Relaxed crystal structures

PmPdAs (P63/mmc), relaxed in r2SCAN:
{"group": "P6_3/mmc", "cell": {"a": 4.342, "c": 7.742}, "sites": [["Pm", "2a", 0, 0, 0], ["Pd", "2c", "1/3", "2/3", 0.25], ["As", "2d", "1/3", "2/3", 0.75]]}

BaPdAs (P63/mmc), relaxed in r2SCAN:
{"group": "P6_3/mmc", "cell": {"a": 4.363, "c": 9.536}, "sites": [["Ba", "2a", 0, 0, 0], ["Pd", "2c", "1/3", "2/3", 0.25], ["As", "2d", "1/3", "2/3", 0.75]]}

CaPdAs (Pnma), relaxed in r2SCAN:
{"group": "Pnma", "cell": {"a": 7.127, "b": 4.35, "c": 7.611}, "sites": [["Ca", "4c", 0.0033, 0.25, 0.6995], ["Pd", "4c", 0.1783, 0.25, 0.0763], ["As", "4c", 0.2945, 0.25, 0.4015]]}

CaPdAs (P63/mmc), relaxed in r2SCAN:
{"group": "P6_3/mmc", "cell": {"a": 4.22, "c": 8.331}, "sites": [["Ca", "2a", 0, 0, 0], ["Pd", "2c", "1/3", "2/3", 0.25], ["As", "2d", "1/3", "2/3", 0.75]]}

Ba2Pd2As (Immm), relaxed in r2SCAN:
{"group": "Immm", "cell": {"a": 9.526, "b": 5.721, "c": 4.706}, "sites": [["Ba", "4f", 0.196, 0.5, 0], ["Pd", "4h", 0, 0.247, 0.5], ["As", "2a", 0, 0, 0]]}

RaPdAs (P213), relaxed in r2SCAN:
{"group": "P2_13", "cell": {"a": 6.889}, "sites": [["Ra", "4a", 0.119, 0.119, 0.119], ["Pd", "4a", 0.403, 0.403, 0.403], ["As", "4a", 0.8332, 0.8332, 0.8332]]}

Ba5Pd4As4 (Immm), relaxed in PBEsol:
{"group": "Immm", "cell": {"a": 4.696, "b": 33.452, "c": 4.436}, "sites": [["Ba", "2d", 0.5, 0, 0.5], ["Ba", "4h", 0, 0.3908, 0.5], ["Ba", "4g", 0, 0.2888, 0], ["Pd", "4g", 0, 0.0399, 0], ["Pd", "4h", 0, 0.1473, 0.5], ["As", "4h", 0, 0.073, 0.5], ["As", "4g", 0, 0.185, 0]]}

Ba5Pd4As4 (I-4m2), relaxed in PBEsol:
{"group": "I-4m2", "cell": {"a": 4.532, "c": 33.743}, "sites": [["Ba", "2b", 0, 0, 0.5], ["Ba", "4f", 0, 0.5, 0.6089], ["Ba", "4e", 0, 0, 0.2106], ["Pd", "4e", 0, 0, 0.0413], ["Pd", "4f", 0, 0.5, 0.1454], ["As", "4f", 0, 0.5, 0.0711], ["As", "4e", 0, 0, 0.3158]]}

BaPdAs (P213), relaxed in PBEsol:
{"group": "P2_13", "cell": {"a": 6.71}, "sites": [["Ba", "4a", 0.111, 0.111, 0.111], ["Pd", "4a", 0.4042, 0.4042, 0.4042], ["As", "4a", 0.8283, 0.8283, 0.8283]]}

Ba5Pd4As4 (Immm), relaxed in r2SCAN:
{"group": "Immm", "cell": {"a": 4.757, "b": 33.894, "c": 4.496}, "sites": [["Ba", "2d", 0.5, 0, 0.5], ["Ba", "4h", 0, 0.391, 0.5], ["Ba", "4g", 0, 0.2893, 0], ["Pd", "4g", 0, 0.0399, 0], ["Pd", "4h", 0, 0.1469, 0.5], ["As", "4h", 0, 0.0727, 0.5], ["As", "4g", 0, 0.185, 0]]}

Ba4Pd3As3 (Amm2), relaxed in r2SCAN:
{"group": "Amm2", "cell": {"a": 4.538, "b": 4.724, "c": 26.513}, "sites": [["Ba", "2b", 0.5, 0, 0.5], ["Ba", "2a", 0, 0, 0.6389], ["Ba", "2b", 0.5, 0, 0.7679], ["Ba", "2a", 0, 0, 0.3679], ["Pd", "2a", 0, 0, 0.9465], ["Pd", "2a", 0, 0, 0.0503], ["Pd", "2b", 0.5, 0, 0.1866], ["As", "2b", 0.5, 0, 0.9038], ["As", "2b", 0.5, 0, 0.0917], ["As", "2a", 0, 0, 0.2365]]}
